Relaxed structures from a DFT study of these cases:
- rutile TiO2 with 4 Sc for Ti and 4 Sb for Ti in 8 formula units; lowest arrangement found, stress-free
- anatase TiO2 with 4 Sc for Ti and 4 Sb for Ti in 8 formula units; lowest arrangement found, stress-free
- α-PbO2-type TiO2 with 4 Sc for Ti and 4 Sb for Ti in 8 formula units; lowest arrangement found, stress-free

They can include metastable forms, forms that only their symmetry keeps from distorting, and reference structures, such as a clean host or a free molecule. Many lattices were held, and may come from another functional. Learned potentials proposed many of the starting structures, and made any amorphous part.

A crystal, started in the rutile structure (ScSbO4), relaxed in PBEsol with the lattice free:
{"group": "Cmmm", "cell": {"a": 6.596, "b": 6.883, "c": 3.14}, "sites": [["O", "4g", 0.203, 0.5, 0], ["O", "4j", 0, 0.1886, 0.5], ["Sb", "2a", 0, 0, 0], ["Sc", "2c", 0, 0.5, 0.5]]}

A crystal, started in the rutile structure (ScSbO4), relaxed in r2SCAN+rVV10 with the lattice free:
{"group": "Cmmm", "cell": {"a": 6.586, "b": 6.855, "c": 3.135}, "sites": [["O", "4g", 0.2046, 0.5, 0], ["O", "4j", 0, 0.1878, 0.5], ["Sb", "2a", 0, 0, 0], ["Sc", "2c", 0, 0.5, 0.5]]}

A crystal, started in the rutile structure (ScSbO4), relaxed in LDA with the lattice free:
{"group": "Cmmm", "cell": {"a": 6.546, "b": 6.805, "c": 3.118}, "sites": [["O", "4g", 0.203, 0.5, 0], ["O", "4j", 0, 0.1891, 0.5], ["Sb", "2a", 0, 0, 0], ["Sc", "2c", 0, 0.5, 0.5]]}

A crystal, started in the columbite structure (ScSbO4), loosely relaxed in PBEsol with the lattice free:
{"group": "P2_1/c", "cell": {"a": 7.437, "b": 5.155, "c": 7.347, "beta": 99.52}, "sites": [["O", "4e", 0.0738, 0.0839, 0.6886], ["O", "4e", 0.1801, 0.591, 0.5674], ["O", "4e", 0.3069, 0.0586, 0.4], ["O", "4e", 0.4032, 0.5649, 0.3096], ["Sb", "4e", 0.1675, 0.7467, 0.3177], ["Sc", "4e", 0.3471, 0.244, 0.1437]]}

A crystal, started in the columbite structure (ScSbO4), loosely relaxed in PBEsol with the lattice free:
{"group": "Pnc2", "cell": {"a": 5.198, "b": 4.782, "c": 5.604}, "sites": [["O", "4c", 0.1662, 0.7411, 0.1022], ["O", "4c", 0.316, 0.2099, 0.3873], ["Sb", "2a", 0, 0, 0.3368], ["Sc", "2b", 0.5, 0, 0.6833]]}

A crystal, started in the columbite structure (ScSbO4), relaxed in PBEsol with the lattice free:
{"group": "P2/c", "cell": {"a": 4.786, "b": 5.651, "c": 5.178, "beta": 92.69}, "sites": [["O", "4g", 0.2221, 0.1044, 0.9343], ["O", "4g", 0.2653, 0.3872, 0.4085], ["Sb", "2e", 0, 0.1645, 0.25], ["Sc", "2f", 0.5, 0.336, 0.75]]}

A crystal, started in the columbite structure (ScSbO4), loosely relaxed in r2SCAN+rVV10 with the lattice free:
{"group": "P2/c", "cell": {"a": 4.775, "b": 5.641, "c": 5.167, "beta": 92.63}, "sites": [["O", "4g", 0.2211, 0.1037, 0.9345], ["O", "4g", 0.2638, 0.3862, 0.4077], ["Sb", "2e", 0, 0.1641, 0.25], ["Sc", "2f", 0.5, 0.3351, 0.75]]}

A crystal, started in the columbite structure (ScSbO4), loosely relaxed in LDA with the lattice free:
{"group": "P2/c", "cell": {"a": 4.748, "b": 5.596, "c": 5.134, "beta": 92.57}, "sites": [["O", "4g", 0.2226, 0.1039, 0.934], ["O", "4g", 0.2652, 0.3886, 0.4093], ["Sb", "2e", 0, 0.1657, 0.25], ["Sc", "2f", 0.5, 0.335, 0.75]]}
